Relaxed structures from a DFT study of AlH(CH3) adsorbed on Al-terminated RuAl(100) precovered with 16.7 O per nm²

They can include metastable forms and reference structures, such as a clean host or a free molecule. Learned potentials proposed many of the starting structures, and made any amorphous part.

A slab (Al49CH4O18Ru36), relaxed in rev-vdW-DF2 with the first 48 atoms held:
108
Lattice="10.7907 0 0 -4.1503 9.9606 0 0 0 27.5" pbc="T T F"
Al 0 0 6
Al 4.15 0.83 6
Al 8.3 1.66 6
Al 1.66 2.49 6
Al 5.81 3.32 6
Al -0.83 4.15 6
Al 3.32 4.98 6
Al 7.471 5.81 6
Al 0.83 6.64 6
Al 4.98 7.471 6
Al -1.66 8.3 6
Al 2.49 9.131 6
Ru 2.075 0.415 7.496
Ru 6.225 1.245 7.496
Ru -0.415 2.075 7.496
Ru 3.735 2.905 7.496
Ru 7.886 3.735 7.496
Ru 1.245 4.565 7.496
Ru 5.395 5.395 7.496
Ru -1.245 6.225 7.496
Ru 2.905 7.056 7.496
Ru 7.055 7.886 7.496
Ru 0.415 8.716 7.496
Ru 4.565 9.546 7.496
Al 0 0 8.993
Al 4.15 0.83 8.993
Al 8.3 1.66 8.993
Al 1.66 2.49 8.993
Al 5.81 3.32 8.993
Al -0.83 4.15 8.993
Al 3.32 4.98 8.993
Al 7.471 5.81 8.993
Al 0.83 6.64 8.993
Al 4.98 7.471 8.993
Al -1.66 8.3 8.993
Al 2.49 9.131 8.993
Ru 2.075 0.415 10.489
Ru 6.225 1.245 10.489
Ru -0.415 2.075 10.489
Ru 3.735 2.905 10.489
Ru 7.886 3.735 10.489
Ru 1.245 4.565 10.489
Ru 5.395 5.395 10.489
Ru -1.245 6.225 10.489
Ru 2.905 7.056 10.489
Ru 7.055 7.886 10.489
Ru 0.415 8.716 10.489
Ru 4.565 9.546 10.489
Al 4.207 0.826 11.912
Al 8.265 1.7 11.888
Al 5.785 3.277 11.923
Al -0.79 4.162 11.947
Al 0.828 6.626 11.946
Al 2.469 9.142 11.933
Al -0.003 0.012 12.004
Al 1.642 2.542 12.009
Al 3.312 4.904 11.965
Al 7.464 5.878 11.986
Al 5.013 7.558 11.976
Al -1.687 8.21 12.002
Ru 2.188 0.385 13.272
Ru -0.489 2.098 13.415
Ru 7.853 3.736 13.386
Ru 5.366 5.37 13.405
Ru -1.224 6.138 13.427
Ru 2.99 7.037 13.384
Ru 0.424 8.715 13.392
Ru 4.477 9.747 13.383
Ru 6.196 1.242 13.526
Ru 3.775 2.803 13.491
Ru 1.266 4.635 13.466
Ru 6.996 7.937 13.547
O 6.503 4.342 14.818
Al 1.689 2.207 14.941
O 4.16 6.217 14.948
O 1.814 7.886 14.94
O 9.093 3.073 15.032
O 7.617 0.596 15.117
O 4.877 1.899 15.095
Al 7.711 5.724 15.285
Al -2.214 8.843 15.296
Al 3.052 4.8 15.37
Al 0.271 6.886 15.361
Al -0.228 4.129 15.454
O 2.447 0.643 15.64
O 1.289 5.369 15.678
O -1.247 5.652 15.69
Al 5.49 9.803 15.687
Al 4.259 0.233 15.769
O 6.852 8.671 15.771
Al 5.456 7.173 15.881
O -0.641 8.343 15.955
Al 2.711 9.087 15.96
Al 5.522 3.339 16.104
Al 8.153 2.039 16.175
O 0.756 2.867 16.326
O 4.352 8.487 16.399
O 4.029 4.068 16.584
O 6.666 6.185 16.594
O 1.438 9.831 16.826
O 9.513 1.132 16.89
O 6.891 2.805 16.987
Al 0.041 2.057 17.819
H -1.54 4.158 18.157
H 1.055 0.999 18.444
C -0.87 3.521 18.765
H -0.132 4.198 19.226
H 9.283 3.137 19.578

A slab (Al49CH4O18Ru36), relaxed in rev-vdW-DF2 with the first 48 atoms held:
108
Lattice="10.7907 0 0 -4.1503 9.9606 0 0 0 27.5" pbc="T T F"
Al 0 0 6
Al 4.15 0.83 6
Al 8.3 1.66 6
Al 1.66 2.49 6
Al 5.81 3.32 6
Al -0.83 4.15 6
Al 3.32 4.98 6
Al 7.471 5.81 6
Al 0.83 6.64 6
Al 4.98 7.471 6
Al -1.66 8.3 6
Al 2.49 9.131 6
Ru 2.075 0.415 7.496
Ru 6.225 1.245 7.496
Ru -0.415 2.075 7.496
Ru 3.735 2.905 7.496
Ru 7.886 3.735 7.496
Ru 1.245 4.565 7.496
Ru 5.395 5.395 7.496
Ru -1.245 6.225 7.496
Ru 2.905 7.056 7.496
Ru 7.055 7.886 7.496
Ru 0.415 8.716 7.496
Ru 4.565 9.546 7.496
Al 0 0 8.993
Al 4.15 0.83 8.993
Al 8.3 1.66 8.993
Al 1.66 2.49 8.993
Al 5.81 3.32 8.993
Al -0.83 4.15 8.993
Al 3.32 4.98 8.993
Al 7.471 5.81 8.993
Al 0.83 6.64 8.993
Al 4.98 7.471 8.993
Al -1.66 8.3 8.993
Al 2.49 9.131 8.993
Ru 2.075 0.415 10.489
Ru 6.225 1.245 10.489
Ru -0.415 2.075 10.489
Ru 3.735 2.905 10.489
Ru 7.886 3.735 10.489
Ru 1.245 4.565 10.489
Ru 5.395 5.395 10.489
Ru -1.245 6.225 10.489
Ru 2.905 7.056 10.489
Ru 7.055 7.886 10.489
Ru 0.415 8.716 10.489
Ru 4.565 9.546 10.489
Al 8.287 1.692 11.894
Al 1.594 2.415 11.946
Al 5.775 3.244 11.949
Al 3.341 4.972 11.889
Al -1.629 8.311 11.946
Al 2.534 9.128 11.895
Al 4.146 0.853 11.993
Al -0.833 4.222 12.002
Al 7.526 5.856 11.967
Al 0.85 6.566 11.957
Al 5.022 7.516 11.998
Al 6.593 9.923 11.996
Ru 0.547 8.706 13.309
Ru 2.054 0.389 13.387
Ru 1.394 4.422 13.385
Ru 5.4 5.34 13.376
Ru 2.886 7.048 13.406
Ru 7.158 7.864 13.44
Ru 4.443 9.592 13.408
Ru 6.373 1.183 13.49
Ru -0.576 2.061 13.458
Ru 3.586 2.943 13.486
Ru 7.769 3.808 13.454
Ru -1.124 6.317 13.561
O 9.013 3.053 14.939
O 6.462 4.527 14.876
O 4.208 6.206 14.901
Al 4.026 0.499 15.021
O 4.955 2.007 14.967
Al 5.248 7.655 15.115
O 7.601 0.461 15.164
O -0.086 1.115 15.218
Al -0.646 4.507 15.153
Al 2.71 8.704 15.529
O 1.077 3.979 15.614
Al 2.697 5.234 15.583
Al 0.154 7.426 15.597
Al 1.373 2.116 15.665
O 6.993 7.526 15.746
O 0.912 9.137 15.741
Al -2.381 6.346 15.758
O 2.421 0.557 15.91
Al 5.376 3.476 15.963
O 1.861 6.826 16.019
Al 9.274 0.323 16.158
O 3.734 4.011 16.29
Al -2.747 9.014 16.35
O 4.366 8.56 16.411
O -1.429 7.758 16.549
O -1.818 4.838 16.645
Al 8.258 3.144 16.695
O 6.605 3.06 17.092
O -4.043 9.729 17.335
O 9.161 1.73 17.363
H 1.107 2.26 17.382
Al -0.07 1.319 18.21
C 0.101 1.555 20.127
H -0.064 2.603 20.419
H 1.103 1.271 20.483
H 10.156 0.941 20.67

A slab (Al48O18Ru36), relaxed in rev-vdW-DF2 with the first 48 atoms held:
102
Lattice="10.7907 0 0 -4.1503 9.9606 0 0 0 27.5" pbc="T T F"
Al 0 0 6
Al 4.15 0.83 6
Al 8.3 1.66 6
Al 1.66 2.49 6
Al 5.81 3.32 6
Al -0.83 4.15 6
Al 3.32 4.98 6
Al 7.471 5.81 6
Al 0.83 6.64 6
Al 4.98 7.471 6
Al -1.66 8.3 6
Al 2.49 9.131 6
Ru 2.075 0.415 7.496
Ru 6.225 1.245 7.496
Ru -0.415 2.075 7.496
Ru 3.735 2.905 7.496
Ru 7.886 3.735 7.496
Ru 1.245 4.565 7.496
Ru 5.395 5.395 7.496
Ru -1.245 6.225 7.496
Ru 2.905 7.056 7.496
Ru 7.055 7.886 7.496
Ru 0.415 8.716 7.496
Ru 4.565 9.546 7.496
Al 0 0 8.993
Al 4.15 0.83 8.993
Al 8.3 1.66 8.993
Al 1.66 2.49 8.993
Al 5.81 3.32 8.993
Al -0.83 4.15 8.993
Al 3.32 4.98 8.993
Al 7.471 5.81 8.993
Al 0.83 6.64 8.993
Al 4.98 7.471 8.993
Al -1.66 8.3 8.993
Al 2.49 9.131 8.993
Ru 2.075 0.415 10.489
Ru 6.225 1.245 10.489
Ru -0.415 2.075 10.489
Ru 3.735 2.905 10.489
Ru 7.886 3.735 10.489
Ru 1.245 4.565 10.489
Ru 5.395 5.395 10.489
Ru -1.245 6.225 10.489
Ru 2.905 7.056 10.489
Ru 7.055 7.886 10.489
Ru 0.415 8.716 10.489
Ru 4.565 9.546 10.489
Al 4.198 0.828 11.909
Al 8.266 1.684 11.888
Al 5.782 3.273 11.923
Al -0.791 4.169 11.939
Al 0.826 6.626 11.941
Al 2.498 9.152 11.935
Al 0 0.007 11.999
Al 1.639 2.544 12.016
Al 3.305 4.9 11.962
Al 7.464 5.878 11.987
Al 5.008 7.562 11.98
Al -1.688 8.213 12.005
Ru 2.182 0.391 13.281
Ru -0.499 2.101 13.403
Ru 7.863 3.727 13.38
Ru 1.256 4.652 13.448
Ru 5.355 5.359 13.395
Ru -1.234 6.141 13.438
Ru 2.983 7.037 13.383
Ru 0.449 8.717 13.369
Ru 4.504 9.756 13.43
Ru 6.189 1.241 13.528
Ru 3.765 2.794 13.497
Ru 6.988 7.938 13.541
O 6.495 4.321 14.791
O 4.113 6.155 14.93
O 1.818 7.923 14.918
Al 1.698 2.163 15.028
O 9.102 3.073 15.014
O 7.559 0.613 15.067
O 4.873 1.878 15.099
Al 7.721 5.661 15.321
Al -2.187 8.806 15.282
Al 3.006 4.741 15.435
Al 0.28 6.904 15.352
Al -0.212 4.109 15.514
O 1.296 5.418 15.642
O 2.46 0.601 15.654
O -1.244 5.636 15.701
Al 4.267 0.209 15.8
Al 5.43 7.119 15.817
O 6.887 8.618 15.758
Al 5.557 9.775 15.858
O -0.63 8.327 15.988
Al 2.73 9.105 15.962
Al 5.543 3.321 16.106
Al 8.218 2.012 16.217
O 0.845 2.958 16.287
O 4.354 8.438 16.362
O 4.058 4.048 16.6
O 6.631 6.15 16.574
O 1.453 9.82 16.846
O 9.464 1.089 16.942
O 6.94 2.839 16.957
